Relaxed structures: R-3m Y2C(0001) on Fm-3m La(111)

1 cell of Y2C(0001) on 1 of La(111), with [11-20] along [10-1]; the film is strained by +2.9% and +2.9% in the plane and −1.9% along its normal. The learned potential PET-MAD placed the film on the substrate, for up to three pairs of terminations. DFT then relaxed up to 6 Å on each side of the interface, with the rest of the substrate held and the rest of the film rigid, and the same atoms of each slab alone.

The interface (2 C, 4 La and 4 Y atoms), relaxed in r2SCAN+rVV10:
10
Lattice="3.7156 0 0 -1.8578 3.2178 0 0 0 33.6" pbc="T T F"
La 1.861 3.208 6.61
La 1.864 1.062 9.405
La 0.049 2.263 12.513
La 2.006 1.191 15.432
Y 0.221 0.145 18.817
C 2.082 1.22 20.126
Y 0.222 2.295 21.469
Y 2.062 1.254 24.789
C 0.198 2.326 26.163
Y 0.2 0.18 27.405

The slab of Fm-3m La(111) alone (4 La atoms), relaxed in r2SCAN+rVV10:
4
Lattice="3.7156 0 0 -1.8578 3.2178 0 0 0 22.4" pbc="T T F"
La 1.861 3.208 6.877
La 1.864 1.062 9.672
La -0.399 2.297 12.743
La 3.43 0.105 15.613

The strained slab of R-3m Y2C(0001) alone (2 C and 4 Y atoms), relaxed in r2SCAN+rVV10:
6
Lattice="3.7156 0 0 -1.8578 3.2178 0 0 0 21.6" pbc="T T F"
Y -0.643 1.118 6.588
C 1.208 2.194 7.74
Y 1.211 0.048 9.203
Y 1.215 2.196 12.48
C 1.209 0.05 13.854
Y -0.647 1.122 15.096
